Relaxed structures from a DFT study of Ge on S's site in free-standing monolayer 1T-HfS2

They can include metastable forms and reference structures, such as a clean host or a free molecule. Learned potentials proposed many of the starting structures, and made any amorphous part.

A slab (GeHf36S71, net moment 2 μB), relaxed in HSE06:
108
Lattice="21.8967 0 0 -10.9484 18.9631 0 0 0 19" pbc="T T F"
S 1.898 1.011 7.596
S 3.774 4.252 7.748
S 10.977 16.729 7.749
S 5.548 1.071 7.804
S 20.075 1.111 7.771
S -0.049 4.183 7.771
S 18.097 4.301 7.797
S -7.277 16.783 7.804
S 9.153 1.073 7.95
S 16.395 1.082 7.914
S 7.344 4.236 7.935
S -1.863 7.384 7.914
S 1.842 7.371 7.887
S 0.004 10.53 7.938
S 12.776 13.646 7.936
S -1.817 13.682 7.948
S -3.625 16.842 7.906
S 7.311 16.843 7.887
S 0.015 16.856 7.948
S 3.656 16.855 7.938
S 12.772 1.073 7.964
S 10.948 4.234 7.996
S 14.567 4.24 7.98
S 5.497 7.374 7.961
S 9.131 7.375 8.013
S 12.759 7.383 8.031
S 16.385 7.389 7.981
S -3.667 10.526 7.964
S 3.667 10.527 7.959
S 7.318 10.524 7.987
S 10.952 10.529 8.013
S 14.58 10.525 7.996
S -5.477 13.66 7.95
S 1.837 13.689 7.961
S 5.49 13.684 7.959
S 9.136 13.676 7.961
Hf 1.923 3.173 8.911
Hf 10.987 18.871 8.912
Hf 19.849 3.289 9.041
Hf -7.244 18.931 9.093
Hf 18.251 0 9.271
Hf 5.535 3.167 9.269
Hf 0.002 6.318 9.271
Hf 3.662 6.324 9.347
Hf 12.798 15.747 9.269
Hf -5.457 15.793 9.332
Hf 9.127 15.79 9.347
Hf -3.633 18.953 9.332
Hf 9.13 3.153 9.423
Hf 12.738 3.163 9.428
Hf 16.333 3.158 9.393
Hf 7.305 6.327 9.433
Hf -3.693 6.4 9.393
Hf -1.82 9.49 9.364
Hf 1.827 9.472 9.362
Hf 5.482 9.48 9.408
Hf 16.403 9.51 9.428
Hf -7.289 12.64 9.423
Hf -3.642 12.645 9.389
Hf 0.006 12.641 9.39
Hf 3.655 12.639 9.396
Hf 7.304 12.636 9.408
Hf 10.947 12.634 9.433
Hf -1.818 15.799 9.371
Hf 1.829 15.798 9.39
Hf 5.484 15.805 9.361
Hf 0.001 18.955 9.389
Hf 3.644 18.954 9.364
Hf 10.941 6.327 9.467
Hf 14.573 6.335 9.457
Hf 9.129 9.479 9.456
Hf 12.765 9.485 9.468
S 3.506 2.065 10.629
S 1.785 5.069 10.602
S 9.276 18.043 10.602
S -9.158 18.055 10.629
S 18.353 2.145 10.673
S -1.805 5.157 10.673
S -5.539 17.947 10.689
S 7.245 2.089 10.786
S 14.615 2.089 10.846
S 5.429 5.201 10.785
S 16.442 5.256 10.828
S -3.626 8.422 10.846
S 0.005 8.353 10.768
S 3.63 8.374 10.811
S -1.815 11.573 10.816
S 1.828 11.561 10.817
S 5.474 11.589 10.837
S 0.006 14.746 10.821
S -7.311 14.805 10.786
S -3.659 14.766 10.807
S 3.675 14.76 10.816
S 7.336 14.793 10.811
S 10.983 14.822 10.785
S -1.844 17.909 10.807
S 1.844 17.909 10.816
S 5.541 17.943 10.768
S 10.941 2.086 10.859
S 9.099 5.249 10.871
S 12.771 5.255 10.89
S 7.277 8.418 10.871
S 10.94 8.433 10.91
S 14.608 8.437 10.89
S -5.46 11.605 10.86
S 9.121 11.613 10.871
S 12.777 11.619 10.872
Ge 1.269 1.374 11.404

A slab (GeHf36S71, charge -1, net moment 1 μB), relaxed in HSE06:
108
Lattice="21.8967 0 0 -10.9484 18.9631 0 0 0 19" pbc="T T F"
S 7.307 4.217 7.843
S 10.948 4.217 7.841
S 14.589 4.217 7.843
S 9.122 7.388 7.849
S 12.774 7.388 7.849
S 1.831 1.021 7.925
S 5.47 1.032 7.871
S 9.124 1.042 7.853
S 12.773 1.042 7.853
S 16.427 1.032 7.871
S 20.066 1.022 7.926
S 0 4.225 7.882
S 3.649 4.208 7.857
S 18.247 4.208 7.857
S -1.822 7.372 7.881
S 1.822 7.372 7.882
S 5.465 7.379 7.864
S 16.432 7.378 7.864
S -3.644 10.535 7.885
S 0 10.528 7.889
S 3.644 10.535 7.885
S 7.294 10.547 7.878
S 14.603 10.547 7.878
S 10.948 10.556 7.873
S -5.472 13.699 7.892
S -1.824 13.686 7.886
S 1.824 13.686 7.886
S 5.473 13.699 7.893
S 9.124 13.722 7.903
S 12.773 13.722 7.902
S -3.652 16.844 7.883
S 0 16.843 7.873
S 3.652 16.844 7.884
S -7.298 16.86 7.912
S 7.298 16.861 7.912
S 10.948 16.93 7.964
Hf 7.296 0.004 9.303
Hf 10.948 0.001 9.293
Hf 14.601 0.004 9.304
Hf 1.805 3.122 9.325
Hf 20.091 3.122 9.325
Hf 5.45 3.153 9.272
Hf 9.116 3.159 9.274
Hf 12.78 3.159 9.274
Hf 16.446 3.153 9.272
Hf 0 6.287 9.313
Hf 3.643 6.293 9.299
Hf 7.296 6.315 9.276
Hf 10.948 6.321 9.272
Hf 14.601 6.315 9.276
Hf 18.253 6.293 9.299
Hf -5.473 9.478 9.307
Hf -1.824 9.464 9.324
Hf 1.824 9.464 9.324
Hf 5.473 9.478 9.307
Hf 9.123 9.489 9.295
Hf 12.774 9.489 9.295
Hf -3.652 12.638 9.324
Hf 0 12.634 9.322
Hf 3.652 12.638 9.324
Hf -7.307 12.661 9.323
Hf 7.307 12.661 9.324
Hf 10.948 12.666 9.319
Hf -5.484 15.807 9.336
Hf -1.828 15.801 9.313
Hf 1.828 15.801 9.314
Hf 5.484 15.808 9.337
Hf -9.144 15.857 9.349
Hf 9.144 15.857 9.349
Hf 3.642 0.011 9.363
Hf 18.255 0.012 9.363
Hf 0 0.129 9.485
S 7.314 2.115 10.716
S 10.948 2.113 10.711
S 14.582 2.115 10.716
S 5.486 5.264 10.72
S 9.128 5.269 10.709
S 12.769 5.269 10.709
S 16.41 5.264 10.72
S -3.656 8.414 10.741
S 3.656 8.414 10.741
S 7.306 8.42 10.726
S 10.948 8.423 10.72
S 14.591 8.42 10.726
S -5.475 11.58 10.749
S 5.475 11.58 10.749
S 9.126 11.584 10.746
S 12.771 11.584 10.746
S 0 14.746 10.748
S -1.816 17.912 10.735
S 1.816 17.912 10.736
S 3.709 2.118 10.759
S 18.188 2.118 10.759
S -1.825 5.259 10.755
S 1.825 5.258 10.755
S 0 8.42 10.752
S -1.825 11.582 10.755
S 1.825 11.582 10.755
S -7.291 14.743 10.768
S -3.64 14.744 10.756
S 3.64 14.744 10.756
S 7.291 14.743 10.768
S 10.948 14.75 10.777
S -9.079 17.906 10.82
S -5.442 17.908 10.765
S 5.442 17.908 10.765
S 9.079 17.906 10.821
Ge 0 2.152 11.159

A slab (GeHf36S71, charge -1, net moment 3 μB), relaxed in HSE06:
108
Lattice="21.8967 0 0 -10.9484 18.9631 0 0 0 19" pbc="T T F"
S 1.849 1.04 7.783
S 20.05 1.041 7.781
S 5.484 1.056 7.837
S 16.414 1.056 7.842
S 0.002 4.244 7.781
S 3.663 4.223 7.805
S 18.237 4.222 7.808
S -1.831 7.384 7.842
S 1.832 7.384 7.837
S -7.296 16.847 7.844
S 7.298 16.847 7.844
S 10.949 16.844 7.812
S 9.127 1.057 7.864
S 12.771 1.057 7.86
S 7.301 4.217 7.862
S 10.949 4.216 7.863
S 14.597 4.217 7.862
S 5.478 7.376 7.861
S 9.125 7.376 7.867
S 12.774 7.376 7.872
S 16.421 7.376 7.859
S -3.653 10.537 7.865
S 0.001 10.539 7.854
S 3.654 10.537 7.864
S 7.301 10.535 7.864
S 10.95 10.536 7.872
S 14.597 10.535 7.866
S -5.474 13.692 7.865
S -1.825 13.696 7.863
S 1.827 13.696 7.867
S 5.476 13.693 7.861
S 9.126 13.695 7.864
S 12.773 13.695 7.861
S -3.647 16.855 7.854
S 0.001 16.858 7.866
S 3.648 16.855 7.854
Hf 0 0.018 9.185
Hf -1.812 3.153 9.181
Hf 1.813 3.156 9.175
Hf 3.645 0.004 9.262
Hf 7.294 0.004 9.289
Hf 10.949 0.003 9.3
Hf 14.602 0.003 9.29
Hf 18.252 0.004 9.263
Hf 5.459 3.157 9.281
Hf 9.118 3.162 9.299
Hf 12.778 3.161 9.3
Hf 16.437 3.157 9.28
Hf -3.638 6.31 9.28
Hf 0.002 6.316 9.26
Hf 3.641 6.311 9.279
Hf 7.293 6.317 9.296
Hf 10.948 6.32 9.304
Hf 14.603 6.318 9.298
Hf -5.472 9.477 9.3
Hf -1.825 9.477 9.289
Hf 1.826 9.476 9.289
Hf 5.473 9.477 9.299
Hf 9.122 9.481 9.304
Hf 12.773 9.482 9.305
Hf -7.302 12.647 9.301
Hf -3.651 12.642 9.3
Hf 0.001 12.64 9.298
Hf 3.652 12.641 9.3
Hf 7.302 12.647 9.301
Hf 10.947 12.648 9.299
Hf -9.129 15.818 9.283
Hf -5.479 15.806 9.289
Hf -1.827 15.805 9.298
Hf 1.827 15.805 9.298
Hf 5.479 15.805 9.291
Hf 9.128 15.819 9.284
S 3.602 2.109 10.681
S 7.284 2.107 10.729
S 10.947 2.107 10.731
S 14.612 2.107 10.729
S 18.29 2.109 10.682
S -1.803 5.227 10.686
S 1.802 5.226 10.681
S 5.459 5.259 10.723
S 9.118 5.265 10.734
S 12.777 5.266 10.738
S 16.436 5.258 10.719
S -3.643 8.414 10.729
S -0.001 8.412 10.712
S 3.643 8.414 10.729
S 7.294 8.424 10.734
S 10.948 8.427 10.744
S 14.601 8.424 10.735
S -5.475 11.588 10.735
S -1.825 11.583 10.728
S 1.824 11.583 10.732
S 5.473 11.587 10.732
S 9.124 11.593 10.739
S 12.771 11.593 10.736
S -0.001 14.749 10.735
S -7.307 14.761 10.73
S -3.655 14.751 10.728
S 3.652 14.751 10.728
S 7.305 14.761 10.731
S 10.948 14.765 10.721
S -9.147 17.949 10.688
S -5.488 17.916 10.712
S -1.83 17.912 10.731
S 1.828 17.911 10.728
S 5.487 17.917 10.717
S 9.145 17.946 10.685
Ge -0.004 2.105 11.219

A slab (GeHf36S71, charge -2), relaxed in HSE06:
108
Lattice="21.8967 0 0 -10.9484 18.9631 0 0 0 19" pbc="T T F"
S 10.948 4.205 7.834
S 9.117 7.373 7.824
S 12.781 7.375 7.828
S 7.289 10.54 7.841
S 10.95 10.543 7.831
S 5.453 1.037 7.908
S 9.113 1.04 7.856
S 12.779 1.041 7.853
S 16.443 1.041 7.902
S 3.603 4.189 7.931
S 7.284 4.202 7.853
S 14.611 4.205 7.855
S 18.295 4.192 7.933
S -1.803 7.368 7.919
S 1.8 7.367 7.914
S 5.454 7.371 7.857
S 16.441 7.375 7.867
S -3.635 10.536 7.877
S -0.003 10.528 7.89
S 3.632 10.534 7.865
S 14.61 10.542 7.853
S -5.467 13.708 7.876
S -1.825 13.694 7.873
S 1.82 13.694 7.865
S 5.466 13.707 7.86
S 9.12 13.712 7.859
S 12.781 13.712 7.867
S -7.294 16.879 7.916
S -3.657 16.856 7.886
S -0.004 16.851 7.861
S 3.654 16.858 7.873
S 7.297 16.88 7.904
S 10.951 16.906 7.933
S 1.832 1.05 8.008
S 20.067 1.052 8.005
S 0 4.225 8.011
Hf 10.947 6.316 9.249
Hf 7.28 0.01 9.325
Hf 10.947 0.007 9.29
Hf 14.614 0.01 9.316
Hf 5.411 3.158 9.312
Hf 9.103 3.159 9.273
Hf 12.789 3.159 9.272
Hf 16.481 3.159 9.311
Hf -3.618 6.272 9.323
Hf 3.616 6.271 9.317
Hf 7.281 6.312 9.261
Hf 14.612 6.313 9.268
Hf -5.465 9.468 9.295
Hf -1.825 9.462 9.34
Hf 1.823 9.462 9.333
Hf 5.462 9.468 9.282
Hf 9.116 9.486 9.254
Hf 12.776 9.486 9.26
Hf -3.656 12.64 9.312
Hf -0.001 12.636 9.308
Hf 3.653 12.64 9.298
Hf -7.308 12.66 9.293
Hf 7.304 12.66 9.28
Hf 10.947 12.662 9.271
Hf -5.493 15.814 9.338
Hf -1.832 15.807 9.305
Hf 1.829 15.806 9.296
Hf 5.491 15.814 9.32
Hf -9.153 15.858 9.32
Hf 9.15 15.858 9.314
Hf 3.612 0.022 9.405
Hf 18.282 0.023 9.397
Hf -0.001 6.281 9.41
Hf -0.001 0.104 9.536
Hf -1.738 3.111 9.536
Hf 1.735 3.11 9.538
S 7.326 2.117 10.734
S 10.948 2.114 10.707
S 14.571 2.114 10.73
S 5.497 5.28 10.738
S 9.129 5.276 10.696
S 12.764 5.274 10.698
S 16.398 5.277 10.742
S 3.671 8.445 10.742
S 7.31 8.427 10.7
S 10.946 8.425 10.686
S 14.584 8.426 10.709
S -5.481 11.586 10.73
S -1.826 11.603 10.75
S 1.83 11.603 10.743
S 5.48 11.586 10.715
S 9.126 11.579 10.703
S 12.765 11.578 10.71
S -7.295 14.726 10.749
S -3.638 14.743 10.748
S 3.64 14.742 10.734
S 7.291 14.725 10.736
S 10.945 14.726 10.744
S 0.003 14.753 10.734
S -1.81 17.91 10.736
S 1.812 17.908 10.73
S 3.741 2.094 10.847
S 18.156 2.092 10.843
S -3.669 8.444 10.751
S 0.002 8.473 10.791
S -9.067 17.841 10.85
S 9.063 17.84 10.844
S -5.434 17.892 10.785
S 5.433 17.888 10.773
S -1.857 5.35 10.853
S 1.858 5.352 10.85
Ge -0.001 2.107 11.176

A slab (GeHf36S71, charge +2), relaxed in rev-vdW-DF2:
108
Lattice="21.7761 0 0 -10.888 18.8586 0 0 0 19" pbc="T T F"
S 1.884 1.008 7.572
S 19.94 1.099 7.739
S -0.055 4.184 7.739
S 5.532 1.082 7.825
S 3.778 4.258 7.751
S 17.981 4.287 7.832
S 10.904 16.602 7.751
S -7.244 16.67 7.825
S 16.292 1.09 7.932
S -1.871 7.348 7.932
S 1.842 7.341 7.905
S -3.604 16.749 7.926
S 7.266 16.736 7.905
S 9.108 1.083 7.988
S 12.699 1.084 8.01
S 7.32 4.232 7.994
S 5.487 7.339 8.013
S -3.662 10.462 8.011
S -0.001 10.474 7.96
S 3.66 10.468 7.995
S 12.698 13.546 7.994
S -5.457 13.573 7.989
S -1.813 13.603 7.975
S 1.828 13.612 7.981
S 5.467 13.598 7.995
S 9.09 13.581 8.013
S 0.015 16.771 7.974
S 3.631 16.765 7.96
S 10.891 4.223 8.079
S 14.481 4.227 8.052
S 9.091 7.34 8.106
S 12.687 7.343 8.124
S 16.282 7.347 8.052
S 7.289 10.46 8.061
S 10.892 10.458 8.106
S 14.491 10.458 8.079
Hf 1.909 3.183 8.866
Hf 10.901 18.757 8.866
Hf 19.755 3.262 9.034
Hf -7.206 18.828 9.066
Hf 18.138 0 9.278
Hf 5.506 3.162 9.306
Hf -0.004 6.294 9.278
Hf 12.717 15.651 9.306
Hf 3.64 6.306 9.388
Hf -1.806 9.439 9.405
Hf 1.814 9.429 9.391
Hf -3.616 12.569 9.437
Hf 0.01 12.571 9.425
Hf 3.631 12.571 9.441
Hf -5.414 15.7 9.367
Hf -1.799 15.706 9.401
Hf 1.82 15.708 9.425
Hf 5.443 15.716 9.391
Hf 9.062 15.696 9.388
Hf -3.6 18.841 9.367
Hf 0.01 18.849 9.436
Hf 3.625 18.846 9.405
Hf 9.087 3.135 9.505
Hf 12.679 3.146 9.509
Hf 16.254 3.137 9.458
Hf 7.269 6.3 9.526
Hf -3.663 6.356 9.458
Hf 5.448 9.434 9.477
Hf 16.318 9.448 9.509
Hf -7.245 12.565 9.505
Hf 7.256 12.566 9.477
Hf 10.881 12.556 9.526
Hf 10.886 6.29 9.581
Hf 14.5 6.296 9.56
Hf 9.077 9.427 9.564
Hf 12.698 9.429 9.581
S 3.467 2.061 10.611
S 1.766 5.018 10.617
S -9.125 17.97 10.611
S 9.24 17.963 10.617
S 18.283 2.123 10.7
S -1.77 5.107 10.7
S -5.533 17.863 10.713
S 7.186 2.072 10.837
S 5.379 5.164 10.844
S 0.009 8.298 10.807
S -7.275 14.743 10.837
S 10.92 14.762 10.844
S 5.52 17.845 10.807
S 10.882 2.064 10.938
S 14.546 2.064 10.914
S 16.375 5.214 10.918
S 3.592 8.326 10.868
S -3.588 8.372 10.915
S -5.42 11.546 10.938
S -1.8 11.509 10.874
S 1.813 11.497 10.868
S 5.434 11.53 10.918
S -3.639 14.692 10.854
S 0.002 14.667 10.867
S 3.653 14.683 10.867
S 7.288 14.728 10.868
S -1.84 17.807 10.854
S 1.836 17.806 10.874
S 9.042 5.21 10.98
S 12.708 5.214 11
S 7.224 8.374 10.973
S 10.88 8.386 11.027
S 14.542 8.39 11
S 9.063 11.559 10.973
S 12.711 11.566 10.98
Ge 1.216 1.395 11.428

A slab (GeHf36S71, charge +1, net moment 1 μB), relaxed in rev-vdW-DF2:
108
Lattice="21.7761 0 0 -10.888 18.8586 0 0 0 19" pbc="T T F"
S 19.893 1.007 7.584
S 1.831 1.098 7.747
S 0.053 4.179 7.744
S 16.248 1.077 7.823
S 3.789 4.283 7.829
S 18.004 4.253 7.755
S 10.871 16.608 7.758
S 7.243 16.675 7.822
S 5.483 1.086 7.93
S -1.84 7.34 7.9
S 1.868 7.349 7.929
S -7.267 16.738 7.901
S 3.604 16.748 7.926
S 9.077 1.078 7.998
S 12.67 1.078 7.981
S 7.292 4.223 8.03
S 14.462 4.227 7.975
S 5.489 7.347 8.031
S 16.298 7.339 8.001
S -3.656 10.47 7.984
S 0 10.476 7.957
S 3.659 10.465 7.997
S 14.491 10.462 8.045
S -5.464 13.601 7.986
S -1.826 13.613 7.98
S 1.812 13.605 7.969
S 5.455 13.577 7.982
S 9.077 13.553 7.979
S 12.69 13.588 8.003
S -3.632 16.763 7.959
S -0.015 16.768 7.968
S 10.886 4.219 8.058
S 9.089 7.343 8.098
S 12.688 7.339 8.078
S 7.283 10.461 8.059
S 10.885 10.463 8.078
Hf 19.866 3.178 8.882
Hf 10.87 18.759 8.884
Hf 2.022 3.262 9.046
Hf 7.203 18.826 9.085
Hf 16.269 3.159 9.304
Hf 0.003 6.296 9.28
Hf 9.056 15.653 9.306
Hf -7.25 18.856 9.284
Hf 5.526 3.138 9.448
Hf -3.641 6.303 9.386
Hf 3.667 6.36 9.448
Hf -1.814 9.429 9.389
Hf 1.808 9.441 9.4
Hf -3.632 12.572 9.436
Hf -0.009 12.572 9.424
Hf 3.616 12.571 9.432
Hf -5.445 15.717 9.391
Hf -1.819 15.709 9.424
Hf 1.8 15.707 9.403
Hf 5.416 15.7 9.366
Hf 12.711 15.697 9.389
Hf -3.624 18.847 9.401
Hf -0.008 18.848 9.432
Hf 3.602 18.841 9.365
Hf 9.101 3.145 9.493
Hf 12.691 3.135 9.487
Hf 7.278 6.297 9.536
Hf 14.507 6.299 9.504
Hf 12.699 9.428 9.54
Hf 16.327 9.434 9.465
Hf 5.46 9.452 9.493
Hf -7.257 12.567 9.467
Hf 7.246 12.566 9.489
Hf 10.894 12.557 9.507
Hf 10.891 6.29 9.554
Hf 9.078 9.429 9.555
S 18.305 2.061 10.629
S -1.766 5.024 10.623
S -9.237 17.96 10.626
S 9.121 17.964 10.628
S 3.499 2.124 10.707
S 1.773 5.113 10.704
S 5.525 17.858 10.721
S 14.582 2.073 10.833
S 16.39 5.167 10.841
S -0.009 8.301 10.81
S 7.272 14.735 10.835
S 10.854 14.754 10.845
S -5.518 17.844 10.812
S 7.232 2.067 10.906
S 10.894 2.067 10.931
S 5.407 5.217 10.904
S -3.599 8.326 10.864
S 3.591 8.373 10.906
S -5.437 11.528 10.907
S -1.816 11.496 10.869
S 1.8 11.508 10.87
S 5.422 11.544 10.931
S -7.291 14.72 10.866
S -3.654 14.681 10.871
S -0.005 14.665 10.868
S 3.639 14.689 10.859
S -1.836 17.807 10.871
S 1.838 17.808 10.857
S 9.07 5.217 10.981
S 12.73 5.213 10.959
S 7.238 8.389 10.983
S 10.894 8.385 11.002
S 14.547 8.372 10.959
S 9.065 11.561 10.961
S 12.709 11.554 10.959
Ge 20.569 1.396 11.416

A slab (GeHf36S71, net moment 2 μB), relaxed in rev-vdW-DF2:
108
Lattice="21.7761 0 0 -10.888 18.8586 0 0 0 19" pbc="T T F"
S 1.85 1.026 7.792
S 19.926 1.029 7.796
S -0.002 4.232 7.794
S 5.464 1.054 7.887
S 9.079 1.055 7.928
S 12.697 1.055 7.929
S 16.312 1.054 7.89
S 3.656 4.206 7.851
S 7.266 4.196 7.927
S 10.888 4.197 7.945
S 14.511 4.196 7.929
S 18.122 4.205 7.856
S -1.83 7.348 7.889
S 1.829 7.349 7.888
S 5.452 7.337 7.927
S 16.324 7.337 7.929
S -3.638 10.478 7.929
S 0 10.482 7.918
S 3.638 10.479 7.928
S 7.264 10.474 7.945
S 14.512 10.474 7.945
S -5.447 13.612 7.928
S -1.817 13.619 7.929
S 1.816 13.619 7.929
S 5.447 13.612 7.928
S 9.075 13.612 7.928
S 12.701 13.612 7.928
S -7.254 16.742 7.888
S 7.254 16.744 7.889
S 10.888 16.734 7.853
S -3.625 16.761 7.917
S 0 16.766 7.929
S 3.625 16.761 7.918
S 9.077 7.336 7.95
S 12.7 7.336 7.951
S 10.888 10.474 7.95
Hf 0 0.014 9.197
Hf -1.802 3.136 9.202
Hf 1.804 3.137 9.192
Hf 3.628 0.001 9.304
Hf 18.148 0.001 9.307
Hf 5.43 3.138 9.349
Hf 0 6.285 9.306
Hf 3.618 6.278 9.349
Hf 7.256 0.001 9.361
Hf 10.888 0.002 9.381
Hf 14.52 0.001 9.363
Hf 9.069 3.144 9.386
Hf 12.708 3.144 9.387
Hf 16.347 3.138 9.352
Hf -3.617 6.276 9.352
Hf 7.254 6.283 9.387
Hf 10.888 6.286 9.401
Hf 14.522 6.284 9.388
Hf -5.442 9.425 9.387
Hf -1.814 9.427 9.362
Hf 1.814 9.427 9.361
Hf 5.442 9.426 9.386
Hf 9.073 9.43 9.401
Hf 12.703 9.43 9.402
Hf -7.261 12.576 9.387
Hf -3.631 12.572 9.381
Hf 0 12.572 9.376
Hf 3.631 12.572 9.38
Hf 7.262 12.577 9.386
Hf 10.888 12.578 9.387
Hf -9.076 15.73 9.35
Hf -5.446 15.717 9.361
Hf -1.815 15.716 9.375
Hf 1.815 15.716 9.376
Hf 5.446 15.718 9.362
Hf 9.076 15.731 9.351
S 3.56 2.097 10.742
S 18.213 2.096 10.746
S -1.781 5.181 10.746
S 1.782 5.178 10.743
S -9.108 17.87 10.743
S 9.109 17.869 10.745
S 7.234 2.094 10.814
S 10.888 2.094 10.833
S 14.541 2.094 10.816
S 5.419 5.224 10.808
S 9.065 5.234 10.841
S 12.711 5.234 10.842
S 16.356 5.225 10.811
S -3.616 8.363 10.816
S 0 8.356 10.792
S 3.616 8.362 10.814
S 7.251 8.377 10.841
S 14.525 8.377 10.842
S -5.443 11.526 10.833
S -1.813 11.517 10.821
S 1.813 11.517 10.821
S 5.443 11.525 10.832
S 9.074 11.534 10.841
S 12.702 11.534 10.842
S -7.269 14.69 10.815
S -3.636 14.673 10.821
S 0 14.668 10.825
S 3.636 14.673 10.821
S 7.269 14.689 10.815
S 10.888 14.696 10.809
S -5.467 17.825 10.791
S -1.823 17.814 10.821
S 1.822 17.814 10.822
S 5.467 17.824 10.792
S 10.888 8.382 10.851
Ge 0.001 2.096 11.208

A slab (GeHf36S71, charge -1, net moment 1 μB), relaxed in rev-vdW-DF2:
108
Lattice="21.7761 0 0 -10.888 18.8586 0 0 0 19" pbc="T T F"
S 18.139 4.196 7.849
S 1.851 1.027 7.895
S 5.451 1.034 7.89
S 9.075 1.038 7.884
S 12.704 1.038 7.881
S 16.331 1.04 7.877
S 19.952 1.036 7.898
S 0.006 4.205 7.899
S 3.597 4.165 7.9
S 7.252 4.188 7.881
S 10.882 4.188 7.869
S 14.509 4.188 7.858
S -1.809 7.339 7.877
S 1.814 7.33 7.904
S 5.423 7.323 7.896
S 9.058 7.337 7.875
S 12.693 7.34 7.856
S 16.33 7.343 7.858
S -3.62 10.481 7.88
S 0.006 10.474 7.899
S 3.624 10.475 7.902
S 7.249 10.483 7.891
S 10.878 10.487 7.874
S 14.516 10.483 7.869
S -5.434 13.624 7.883
S -1.808 13.617 7.894
S 1.82 13.618 7.9
S 5.443 13.625 7.902
S 9.071 13.642 7.895
S 12.702 13.627 7.879
S -7.243 16.764 7.889
S -3.623 16.76 7.895
S 0.007 16.759 7.894
S 3.635 16.76 7.899
S 7.262 16.765 7.902
S 10.895 16.802 7.897
Hf 7.255 0.003 9.35
Hf 10.89 0.004 9.343
Hf 14.526 0.008 9.343
Hf 18.162 0.022 9.342
Hf -1.806 3.139 9.327
Hf 5.396 3.128 9.324
Hf 9.054 3.139 9.322
Hf 12.707 3.143 9.315
Hf 16.355 3.147 9.306
Hf -0.012 6.262 9.345
Hf 7.246 6.273 9.329
Hf 10.883 6.282 9.307
Hf 14.519 6.286 9.293
Hf 18.155 6.265 9.308
Hf -5.442 9.425 9.313
Hf -1.817 9.418 9.343
Hf 5.436 9.419 9.342
Hf 9.07 9.431 9.327
Hf 12.704 9.435 9.308
Hf -7.264 12.591 9.321
Hf -3.632 12.569 9.342
Hf 0.002 12.567 9.348
Hf 7.264 12.584 9.344
Hf 10.893 12.589 9.327
Hf -5.448 15.717 9.349
Hf -1.814 15.715 9.341
Hf 1.82 15.717 9.348
Hf -9.084 15.762 9.323
Hf 9.095 15.753 9.348
Hf 3.623 0.003 9.362
Hf 0.024 0.075 9.395
Hf 1.758 3.084 9.4
Hf 3.606 6.248 9.35
Hf 1.811 9.414 9.358
Hf 3.633 12.571 9.354
Hf 5.456 15.726 9.356
S 3.666 2.076 10.817
S 7.268 2.098 10.781
S 10.891 2.103 10.772
S 14.514 2.109 10.77
S 18.117 2.102 10.788
S 1.795 5.226 10.816
S 5.443 5.228 10.787
S 9.076 5.24 10.77
S 12.702 5.246 10.756
S 16.321 5.245 10.756
S -1.836 5.263 10.789
S -3.643 8.379 10.77
S -0.009 8.382 10.796
S 3.631 8.371 10.797
S 7.261 8.376 10.78
S 10.89 8.38 10.762
S 14.511 8.378 10.756
S -5.45 11.518 10.771
S -1.817 11.522 10.791
S 1.816 11.524 10.8
S 5.45 11.521 10.793
S 9.08 11.525 10.78
S 12.703 11.523 10.77
S -7.256 14.658 10.78
S -3.622 14.661 10.791
S 0.003 14.666 10.794
S 3.631 14.668 10.799
S 7.269 14.672 10.797
S 10.897 14.673 10.786
S -9.038 17.787 10.815
S -5.424 17.799 10.801
S -1.805 17.808 10.792
S 1.817 17.815 10.791
S 5.44 17.818 10.795
S 9.075 17.834 10.813
Ge -0.047 2.121 11.151
